Relaxed structures: Mo(110) on ZnAl2O4(001) (spinel structure)

The metal film is strained to fit the substrate, and the learned potential PET-MAD placed it. DFT then relaxed the substrate's upper half and the film's two nearest planes, with the rest of the film rigid.

The substrate's slab alone (16 Al, 32 O and 8 Zn atoms), relaxed in r2SCAN+rVV10:
56
Lattice="5.7007 5.7007 0 -5.7007 5.7007 0 0 0 26.3359" pbc="T T F"
O 0.001 2.979 5.5
O -0.003 11.272 5.501
O 0.003 5.433 5.569
O -0.006 8.817 5.57
Zn -1.383 1.423 5.756
Zn 1.392 1.43 5.75
O -2.764 3.028 5.759
O 2.761 3.028 5.777
Al -1.383 4.301 5.815
Al 1.389 4.306 5.831
O -2.939 5.522 5.758
O 2.937 5.52 5.778
Al -1.391 9.946 5.832
Al 1.381 9.949 5.815
Zn 0 7.126 6.504
O -4.108 4.261 7.643
O -1.594 4.288 7.643
O 1.598 4.288 7.665
O 4.101 4.26 7.666
Al -2.83 5.699 7.751
Al 2.831 5.701 7.784
O -4.069 7.121 7.783
O -1.552 7.122 7.805
O 1.55 7.128 7.806
O 4.068 7.128 7.784
Al -2.833 8.549 7.783
Al 2.829 8.551 7.751
Zn 0 4.276 8.729
Zn 0 9.976 8.729
Al -1.426 1.445 9.673
O -2.847 5.826 9.652
O 2.849 5.907 9.673
Al -4.274 7.106 9.673
Al -1.424 7.105 9.706
Al 1.424 7.147 9.706
O -2.848 8.344 9.673
O 2.847 8.425 9.652
O 0.013 0.173 9.793
O -0.013 2.676 9.792
O -0.013 5.868 9.816
O 0.013 8.382 9.815
Zn -2.85 4.275 10.951
Al -0.029 2.886 11.626
Al -0.023 5.657 11.644
Al 0.026 8.595 11.643
Al 0.031 11.367 11.627
O -1.246 1.341 11.679
O 1.247 1.512 11.68
Zn 2.848 2.89 11.702
Zn 2.857 5.665 11.703
O 1.248 7.037 11.697
O -1.247 7.217 11.698
O -1.157 4.273 11.886
O 1.159 9.98 11.886
O 1.298 4.273 11.957
O -1.297 9.983 11.956

The strained film alone (36 Mo atoms), relaxed in r2SCAN+rVV10:
36
Lattice="5.7007 5.7007 0 -5.7007 5.7007 0 0 0 26.3359" pbc="T T F"
Mo 0.764 1.386 14.242
Mo -1.136 3.286 14.242
Mo 2.031 3.92 14.242
Mo -3.037 5.187 14.242
Mo 0.13 5.82 14.242
Mo 3.297 6.453 14.242
Mo -1.77 7.72 14.242
Mo 1.397 8.354 14.242
Mo -0.503 10.254 14.242
Mo -0.823 1.074 16.335
Mo -2.723 2.974 16.335
Mo 0.443 3.607 16.335
Mo 3.611 4.241 16.335
Mo -4.624 4.874 16.335
Mo -1.457 5.507 16.335
Mo 1.71 6.141 16.335
Mo -3.357 7.408 16.335
Mo -0.19 8.041 16.335
Mo 0.757 1.391 18.557
Mo -1.143 3.291 18.557
Mo 2.024 3.925 18.557
Mo -3.043 5.192 18.557
Mo 0.124 5.825 18.557
Mo 3.291 6.459 18.557
Mo -1.776 7.725 18.557
Mo 1.391 8.359 18.557
Mo -0.509 10.259 18.557
Mo -0.826 1.074 20.78
Mo -2.726 2.975 20.78
Mo 0.441 3.608 20.78
Mo 3.608 4.242 20.78
Mo -4.627 4.875 20.78
Mo -1.46 5.508 20.78
Mo 1.708 6.142 20.78
Mo -3.36 7.409 20.78
Mo -0.193 8.042 20.78
